Relaxed structures: Fm-3m SrF2(111) on P-3m1 La2O3(0001)

1 cell of SrF2(111) on 1 of La2O3(0001), with [1-10] along [11-20]; the film is strained by −3.9% and −3.9% in the plane and +3.8% along its normal. The learned potential PET-MAD placed the film on the substrate, for up to three pairs of terminations. DFT then relaxed up to 6 Å on each side of the interface, with the rest of the substrate held and the rest of the film rigid, and the same atoms of each slab alone.

The interface (12 F, 6 La, 9 O and 6 Sr atoms), relaxed in r2SCAN+rVV10:
33
Lattice="3.9241 0 0 -1.9621 3.3984 0 0 0 50.4" pbc="T T F"
O -0.001 2.262 6.518
La 1.959 1.127 7.146
O 0.003 0.007 8.681
La -0.003 2.263 10.175
O 1.964 1.134 10.848
O 0 2.266 12.614
La 1.962 1.133 13.272
O 0 0 14.763
La 0 2.266 16.253
O 1.962 1.133 16.912
O 0 2.266 18.694
La 1.963 1.132 19.353
O 0 0.003 20.843
La 0.002 2.27 22.343
O 1.964 1.136 23.014
F 0.003 2.269 24.82
Sr 1.965 1.136 25.672
F 0.003 0.004 26.58
F 1.966 1.137 28.216
Sr 0.004 0.004 29.125
F 0.004 2.27 30.029
F 0.004 0.004 31.675
Sr 0.004 2.27 32.582
F 1.966 1.137 33.489
F 0.004 2.27 35.135
Sr 1.966 1.137 36.042
F 0.004 0.004 36.949
F 1.966 1.137 38.595
Sr 0 0.004 39.505
F 0.006 2.271 40.417
F 0.006 0.002 42.031
Sr 0.004 2.266 42.952
F 1.969 1.137 43.862

The strained slab of Fm-3m SrF2(111) alone (12 F and 6 Sr atoms), relaxed in r2SCAN+rVV10:
18
Lattice="3.9241 0 0 -1.9621 3.3984 0 0 0 33.6" pbc="T T F"
F 0.012 2.269 7.247
Sr 1.973 1.136 8.159
F 0.011 0.004 9.081
F 1.972 1.137 10.696
Sr 0.009 0.005 11.607
F 0.009 2.271 12.519
F 0.009 0.006 14.165
Sr 0.009 2.271 15.072
F 1.971 1.139 15.979
F 0.009 2.271 17.625
Sr 1.971 1.139 18.532
F 0.009 0.006 19.439
F 1.971 1.138 21.085
Sr 0.005 0.006 21.995
F 0.01 2.273 22.907
F 0.01 0.004 24.521
Sr 0.009 2.268 25.442
F 1.973 1.138 26.352
